Relaxed crystal structures

Mg(OH)2 (C2), relaxed in r2SCAN+rVV10:
{"group": "C2", "cell": {"a": 5.449, "b": 8.779, "c": 5.278, "beta": 108.96}, "sites": [["Mg", "2a", 0, 0, 0], ["Mg", "2b", 0, 0.1824, 0.5], ["Mg", "2b", 0, 0.8246, 0.5], ["O", "4c", 0.8017, 0.0074, 0.265], ["O", "4c", 0.2414, 0.1715, 0.2494], ["O", "4c", 0.2544, 0.3452, 0.7292], ["H", "4c", 0.6179, 0.0257, 0.2012], ["H", "4c", 0.2185, 0.2374, 0.0955], ["H", "4c", 0.1575, 0.4367, 0.6578]]}

Mg(OH)2 (Pmc21), relaxed in r2SCAN+rVV10:
{"group": "Pmc2_1", "cell": {"a": 3.13, "b": 5.007, "c": 10.236}, "sites": [["Mg", "2a", 0, 0.7162, 0.861], ["Mg", "2b", 0.5, 0.7833, 0.1315], ["O", "2a", 0, 0.9857, 0.0332], ["O", "2b", 0.5, 0.5461, 0.969], ["O", "2a", 0, 0.4155, 0.7271], ["O", "2b", 0.5, 0.948, 0.7889], ["H", "2a", 0, 0.1705, 0.0591], ["H", "2b", 0.5, 0.3605, -0.0078], ["H", "2a", 0, 0.2814, 0.7951], ["H", "2b", 0.5, 0.0618, 0.8653]]}

Mg(OH)2·H2O (P1), relaxed in r2SCAN+rVV10:
{"group": "P1", "cell": {"a": 3.093, "b": 5.416, "c": 7.719, "alpha": 89.28, "beta": 95.04, "gamma": 89.73}, "sites": [["Mg", "1a", 0, 0, 0], ["Mg", "1a", 0.5001, 0.5084, -0.0168], ["O", "1a", 0.0293, 0.3358, 0.114], ["O", "1a", 0.5251, 0.8308, 0.1249], ["O", "1a", -0.034, 0.6793, 0.8508], ["O", "1a", 0.4399, 0.1675, 0.8402], ["O", "1a", 0.0446, 0.34, 0.5352], ["O", "1a", -0.154, 0.8571, 0.4866], ["H", "1a", 0.0664, 0.342, 0.2386], ["H", "1a", 0.5949, 0.8311, 0.2489], ["H", "1a", -0.0639, 0.7164, 0.7282], ["H", "1a", 0.5234, 0.0666, 0.7469], ["H", "1a", 0.1401, 0.3136, 0.6608], ["H", "1a", 0.7645, 0.4211, 0.5328], ["H", "1a", 0.1192, 0.7814, 0.4638], ["H", "1a", 0.9109, 0.0354, 0.4911]]}

Mg(OH)2·H2O (C2), relaxed in r2SCAN+rVV10:
{"group": "C2", "cell": {"a": 5.435, "b": 3.101, "c": 7.33, "beta": 92.46}, "sites": [["Mg", "2a", 0, 0, 0], ["O", "4c", 0.6795, -0.0059, 0.1432], ["O", "2b", 0, 0.7149, 0.5], ["H", "4c", 0.6281, 0.0413, 0.2655], ["H", "4c", 0.8996, 0.9062, 0.4232]]}

Mg(OH)2·H2O (P21), relaxed in r2SCAN+rVV10:
{"group": "P2_1", "cell": {"a": 3.141, "b": 4.426, "c": 8.393, "beta": 103.24}, "sites": [["Mg", "2a", 0.3001, 0.5, 0.0907], ["O", "2a", 0.8882, 0.5062, 0.2486], ["O", "2a", 0.303, 0.0079, 0.0776], ["O", "2a", 0.244, 0.0201, 0.4014], ["H", "2a", 0.978, 0.69, 0.312], ["H", "2a", 0.3769, 0.0015, 0.1967], ["H", "2a", 0.0847, 0.2117, 0.3635], ["H", "2a", 0.3078, 0.0167, 0.5198]]}

Mg(OH)2·H2O (Pc), relaxed in r2SCAN+rVV10:
{"group": "Pc", "cell": {"a": 3.101, "b": 8.739, "c": 5.374, "beta": 124.89}, "sites": [["Mg", "2a", 0, 0.0854, 0], ["O", "2a", 0.1722, 0.3912, 0.4681], ["O", "2a", 0.4889, 0.0735, 0.495], ["O", "2a", 0.4969, 0.2319, 0.9989], ["H", "2a", 0.3538, 0.2999, 0.8258], ["H", "2a", 0.3914, 0.447, 0.4249], ["H", "2a", 0.4566, 0.1841, 0.501], ["H", "2a", 0.8902, 0.3394, 0.272]]}

Mg(OH)2·H2O (Cc), relaxed in r2SCAN:
{"group": "Cc", "cell": {"a": 4.448, "b": 18.649, "c": 3.135, "beta": 90.16}, "sites": [["Mg", "4a", 0, 0.2099, 0], ["O", "4a", 0.0022, 0.1417, 0.5008], ["O", "4a", 0.0063, 0.2842, 0.5079], ["O", "4a", 0.0313, 0.434, 0.8304], ["H", "4a", 0.0544, 0.4639, 0.5801], ["H", "4a", 0.1714, 0.109, 0.4793], ["H", "4a", 0.229, 0.4094, 0.8931], ["H", "4a", 0.4993, 0.1641, 0.0468]]}

Mg(OH)2·H2O (P21), relaxed in r2SCAN+rVV10:
{"group": "P2_1", "cell": {"a": 3.12, "b": 4.389, "c": 8.701, "beta": 101.56}, "sites": [["Mg", "2a", 0.2995, 0.5, 0.0871], ["O", "2a", 0.8803, 0.4959, 0.2377], ["O", "2a", 0.2912, 0.002, 0.0746], ["O", "2a", 0.2562, 0.0377, 0.398], ["H", "2a", 0.9346, 0.6605, 0.3128], ["H", "2a", 0.3343, -0.0018, 0.189], ["H", "2a", 0.0929, 0.2217, 0.3459], ["H", "2a", 0.5268, 0.1199, 0.4575]]}

Mg(OH)2·H2O (Cc), relaxed in r2SCAN:
{"group": "Cc", "cell": {"a": 9.195, "b": 5.008, "c": 5.934, "beta": 126.23}, "sites": [["Mg", "4a", 0, 0.2433, 0], ["O", "4a", 0.0853, 0.0659, 0.7852], ["O", "4a", 0.2444, 0.4489, 0.2566], ["O", "4a", 0.3912, 0.0749, 0.7078], ["H", "4a", 0.1155, 0.2136, 0.7143], ["H", "4a", 0.2485, 0.4912, 0.4195], ["H", "4a", 0.2649, 0.0118, 0.5318], ["H", "4a", 0.3583, 0.2384, 0.7614]]}
